Relaxed structures: P63/mmc AgAlO2(10-10) on Pm-3m SrZrO3(110)

2 cells of AgAlO2(10-10) on 3 of SrZrO3(110), with [1-210] along [1-10]; the film is strained by +2.0% and +1.6% in the plane and −0.7% along its normal. The learned potential PET-MAD placed the film on the substrate, for up to three pairs of terminations. DFT then relaxed up to 6 Å on each side of the interface, with the rest of the substrate held and the rest of the film rigid, and the same atoms of each slab alone.

The interface (32 Ag, 32 Al, 127 O, 21 Sr and 21 Zr atoms), relaxed in r2SCAN+rVV10:
233
Lattice="0 5.8546 0 -12.4195 0 0 0 0 53.76" pbc="T T F"
O -10.345 4.827 7.052
O -6.205 4.827 7.052
O -2.065 4.827 7.052
O -12.417 2.68 7.76
O -8.277 2.68 7.76
O -4.138 2.68 7.76
Sr -12.418 0.119 7.908
Sr -8.278 0.119 7.908
Sr -4.138 0.119 7.908
Zr -10.348 3.133 7.963
Zr -6.208 3.133 7.963
Zr -2.068 3.133 7.963
O -10.348 1.164 9.122
O -6.208 1.164 9.122
O -2.068 1.164 9.122
O -10.351 4.005 9.723
O -6.211 4.005 9.723
O -2.071 4.005 9.723
Zr -10.349 0.033 10.8
Zr -6.21 0.033 10.8
Zr -2.07 0.033 10.8
O -8.279 5.761 10.841
O -4.139 5.761 10.841
O 0.001 5.761 10.841
Sr -8.28 3.079 11.007
Sr -4.14 3.079 11.007
Sr 0 3.079 11.007
O -10.35 1.464 12.317
O -6.21 1.464 12.317
O -2.07 1.464 12.317
O -10.35 4.391 12.317
O -6.21 4.391 12.317
O -2.07 4.391 12.317
Sr -8.28 0 13.78
Sr -4.14 0 13.78
Sr 0 0 13.78
Zr -10.35 2.927 13.78
O -8.28 2.927 13.78
Zr -6.21 2.927 13.78
O -4.14 2.927 13.78
Zr -2.07 2.927 13.78
O 0 2.927 13.78
O -10.35 1.464 15.244
O -6.21 1.464 15.244
O -2.07 1.464 15.244
O -10.35 4.391 15.244
O -6.21 4.391 15.244
O -2.07 4.391 15.244
Zr -10.35 0 16.707
O -8.28 0 16.707
Zr -6.21 0 16.707
O -4.14 0 16.707
Zr -2.07 0 16.707
O 0 0 16.707
Sr -8.28 2.927 16.707
Sr -4.14 2.927 16.707
Sr 0 2.927 16.707
O -10.35 1.464 18.171
O -6.21 1.464 18.171
O -2.07 1.464 18.171
O -10.35 4.391 18.171
O -6.21 4.391 18.171
O -2.07 4.391 18.171
Sr -8.28 0 19.635
Sr -4.14 0 19.635
Sr 0 0 19.635
Zr -10.35 2.927 19.635
O -8.28 2.927 19.635
Zr -6.21 2.927 19.635
O -4.14 2.927 19.635
Zr -2.07 2.927 19.635
O 0 2.927 19.635
O -10.35 1.464 21.099
O -6.21 1.464 21.099
O -2.07 1.464 21.099
O -10.35 4.391 21.099
O -6.21 4.391 21.099
O -2.07 4.391 21.099
O -8.284 0.166 22.368
Sr -8.197 2.932 22.417
Sr -0.004 3.051 22.364
Sr -4.21 3.032 22.461
Zr -10.316 0.012 22.594
Zr -6.253 0.009 22.613
O -12.39 5.729 22.56
O -4.17 5.814 22.588
Zr -2.078 5.838 22.568
O -2.091 3.934 23.494
O -6.435 4.141 23.886
O -9.882 4.16 23.874
O -6.341 1.149 24.32
O -2.033 0.959 24.355
O -10.358 1.069 24.382
O -4.171 2.74 24.94
O -12.342 2.987 24.85
Zr -2.01 2.938 25.169
Zr -10.302 2.974 25.394
Sr -0.042 5.649 25.369
Sr -4.221 5.85 25.356
Zr -6.17 2.985 25.548
Sr -8.297 5.815 25.483
O -8.287 2.478 25.773
O -2.272 4.585 26.146
O -6.547 4.632 26.682
O -10.638 4.342 26.816
O -4.95 2.853 27.534
O -0.272 0.125 27.714
O -0.439 2.915 27.743
O -4.604 0.135 27.786
Ag -2.434 0.19 27.904
Ag -2.699 3.005 27.918
Al -5.691 4.488 28.347
Al -11.798 4.414 28.368
Al -12.056 1.541 28.642
Al -5.49 1.507 28.63
Ag -8.762 2.977 29.215
O -10.863 0.079 29.314
Ag -8.754 0.083 29.264
O -6.618 0.106 29.254
O -10.897 2.94 29.284
O -6.635 2.989 29.299
O -4.699 4.447 30.099
O -0.374 4.453 30.143
O -4.668 1.554 30.235
Ag -2.531 4.48 30.23
O -0.422 1.514 30.269
Ag -2.543 1.55 30.288
Al -11.823 0.037 30.978
Al -5.654 0.052 30.973
Al -11.839 3.005 30.983
Al -5.676 3.021 30.968
O -10.876 1.528 31.803
Ag -8.747 1.531 31.774
O -6.613 1.528 31.794
O -10.873 4.446 31.798
Ag -8.744 4.449 31.763
O -6.609 4.471 31.787
O -4.673 0.062 32.614
O -0.386 0.053 32.63
O -4.683 3.008 32.617
O -0.393 2.998 32.631
Ag -2.527 0.06 32.661
Ag -2.537 3.007 32.66
Al -11.846 1.529 33.443
Al -5.636 1.533 33.443
Al -11.846 4.456 33.443
Al -5.636 4.46 33.443
O -10.882 0.069 34.269
Ag -8.74 0.054 34.275
O -6.599 0.069 34.269
O -10.882 2.996 34.269
Ag -8.74 2.982 34.275
O -6.599 2.996 34.269
O -4.673 1.537 35.086
Ag -2.53 1.52 35.082
O -0.389 1.528 35.086
Ag -2.53 4.447 35.082
O -4.673 4.465 35.086
O -0.389 4.455 35.086
Al -11.846 0.065 35.91
Al -5.636 0.07 35.911
Al -11.846 2.992 35.91
Al -5.636 2.997 35.911
O -10.882 1.532 36.736
Ag -8.74 1.518 36.742
O -6.599 1.532 36.736
Ag -8.74 4.445 36.742
O -10.882 4.46 36.736
O -6.599 4.459 36.736
Ag -2.53 0.056 37.549
Ag -2.53 2.984 37.549
O -4.673 0.074 37.553
O -0.389 0.064 37.553
O -4.673 3.001 37.553
O -0.389 2.991 37.553
Al -11.846 1.529 38.377
Al -5.636 1.533 38.378
Al -11.846 4.456 38.377
Al -5.636 4.46 38.378
O -10.882 0.069 39.203
Ag -8.74 0.054 39.209
O -6.599 0.069 39.203
O -10.882 2.996 39.203
Ag -8.74 2.982 39.209
O -6.599 2.996 39.203
O -4.673 1.537 40.021
Ag -2.53 1.52 40.016
O -0.389 1.528 40.02
Ag -2.53 4.447 40.016
O -4.673 4.465 40.021
O -0.389 4.455 40.02
Al -11.846 0.065 40.844
Al -5.636 0.07 40.845
Al -11.846 2.992 40.844
Al -5.636 2.997 40.845
O -10.894 1.529 41.66
Ag -8.739 1.523 41.683
O -6.585 1.532 41.66
O -10.894 4.456 41.66
Ag -8.739 4.451 41.683
O -6.585 4.459 41.66
O -4.654 0.069 42.495
Ag -2.53 0.06 42.515
O -0.408 0.065 42.494
O -4.654 2.996 42.495
Ag -2.53 2.988 42.515
O -0.408 2.993 42.494
Al -11.871 1.529 43.303
Al -5.61 1.532 43.304
Al -11.871 4.456 43.303
Al -5.61 4.46 43.304
O -10.873 0.065 44.052
O -6.607 0.069 44.055
O -10.873 2.992 44.052
O -6.607 2.996 44.055
Ag -8.739 0.06 44.157
Ag -8.739 2.987 44.157
O -4.698 1.531 45.045
Ag -2.529 1.525 45.024
O -0.361 1.529 45.044
O -4.698 4.458 45.045
Ag -2.529 4.452 45.024
O -0.361 4.457 45.044
Al -11.604 0.066 45.736
Al -5.873 0.07 45.737
Al -11.604 2.993 45.736
Al -5.873 2.998 45.737
O -10.858 1.529 46.547
O -6.62 1.533 46.547
O -10.858 4.456 46.547
O -6.62 4.461 46.547
Ag -8.738 1.529 46.71
Ag -8.738 4.456 46.71

The strained slab of P63/mmc AgAlO2(10-10) alone (32 Ag, 32 Al and 64 O atoms), relaxed in r2SCAN+rVV10:
128
Lattice="0 5.8546 0 -12.4195 0 0 0 0 33.6" pbc="T T F"
Ag -2.535 0.066 7.251
Ag -2.535 2.993 7.251
O -4.651 0.068 7.401
O -0.42 0.065 7.399
O -4.651 2.995 7.401
O -0.42 2.992 7.399
Al -12.09 1.529 8.212
Al -5.4 1.531 8.213
Al -12.091 4.456 8.212
Al -5.4 4.458 8.213
O -10.909 0.064 8.896
Ag -8.745 0.064 8.918
O -6.582 0.068 8.896
O -10.909 2.992 8.896
Ag -8.745 2.992 8.918
O -6.582 2.995 8.896
Ag -2.536 1.528 9.794
Ag -2.536 4.455 9.794
O -4.666 1.532 9.886
O -0.406 1.528 9.884
O -4.666 4.459 9.886
O -0.405 4.456 9.884
Al -11.824 0.065 10.639
Al -5.668 0.068 10.64
Al -11.824 2.992 10.639
Al -5.668 2.995 10.64
O -10.868 1.528 11.442
Ag -8.746 1.526 11.431
O -6.625 1.532 11.442
O -10.868 4.456 11.442
Ag -8.746 4.454 11.431
O -6.625 4.459 11.442
O -4.691 0.069 12.28
Ag -2.537 0.063 12.265
O -0.382 0.065 12.279
O -4.691 2.996 12.28
Ag -2.537 2.99 12.265
O -0.382 2.992 12.279
Al -11.852 1.529 13.098
Al -5.642 1.533 13.099
Al -11.852 4.456 13.098
Al -5.642 4.461 13.099
O -10.888 0.069 13.924
Ag -8.746 0.054 13.93
O -6.605 0.069 13.924
O -10.888 2.996 13.924
Ag -8.746 2.982 13.93
O -6.605 2.996 13.924
O -4.679 1.538 14.742
Ag -2.536 1.52 14.738
O -0.395 1.528 14.741
Ag -2.536 4.448 14.738
O -4.679 4.465 14.742
O -0.395 4.455 14.741
Al -11.852 0.065 15.566
Al -5.642 0.07 15.566
Al -11.852 2.993 15.566
Al -5.642 2.997 15.566
O -10.888 1.532 16.392
Ag -8.746 1.518 16.398
O -6.605 1.532 16.391
Ag -8.746 4.446 16.398
O -10.888 4.46 16.392
O -6.605 4.46 16.391
O -4.679 0.074 17.209
Ag -2.536 0.057 17.205
O -0.395 0.064 17.209
O -4.679 3.001 17.209
Ag -2.536 2.984 17.205
O -0.395 2.992 17.209
Al -11.852 1.529 18.033
Al -5.642 1.533 18.034
Al -11.852 4.456 18.033
Al -5.642 4.461 18.034
O -10.888 0.069 18.859
Ag -8.746 0.054 18.865
O -6.605 0.069 18.859
O -10.888 2.996 18.859
Ag -8.746 2.982 18.865
O -6.605 2.996 18.859
O -4.679 1.538 19.676
Ag -2.536 1.52 19.672
O -0.395 1.528 19.676
Ag -2.536 4.448 19.672
O -4.679 4.465 19.676
O -0.395 4.455 19.676
Al -11.852 0.065 20.5
Al -5.642 0.07 20.501
Al -11.852 2.993 20.5
Al -5.642 2.997 20.501
O -10.9 1.529 21.315
Ag -8.745 1.524 21.339
O -6.591 1.532 21.316
O -10.9 4.456 21.315
Ag -8.745 4.451 21.339
O -6.591 4.46 21.316
O -4.66 0.069 22.151
Ag -2.536 0.061 22.171
O -0.414 0.066 22.15
O -4.66 2.996 22.151
Ag -2.536 2.988 22.171
O -0.414 2.993 22.15
Al -11.877 1.529 22.959
Al -5.616 1.533 22.96
Al -11.877 4.456 22.959
Al -5.616 4.46 22.96
O -10.879 0.065 23.708
O -6.613 0.069 23.71
O -10.879 2.992 23.708
O -6.613 2.996 23.71
Ag -8.745 0.06 23.812
Ag -8.745 2.987 23.812
O -4.704 1.531 24.7
Ag -2.535 1.525 24.68
O -0.367 1.529 24.7
O -4.704 4.459 24.7
Ag -2.535 4.452 24.68
O -0.367 4.457 24.7
Al -11.61 0.066 25.392
Al -5.879 0.071 25.392
Al -11.61 2.993 25.392
Al -5.879 2.998 25.392
O -10.864 1.529 26.203
O -6.626 1.534 26.202
O -10.864 4.456 26.203
O -6.626 4.461 26.202
Ag -8.744 1.529 26.366
Ag -8.744 4.456 26.366
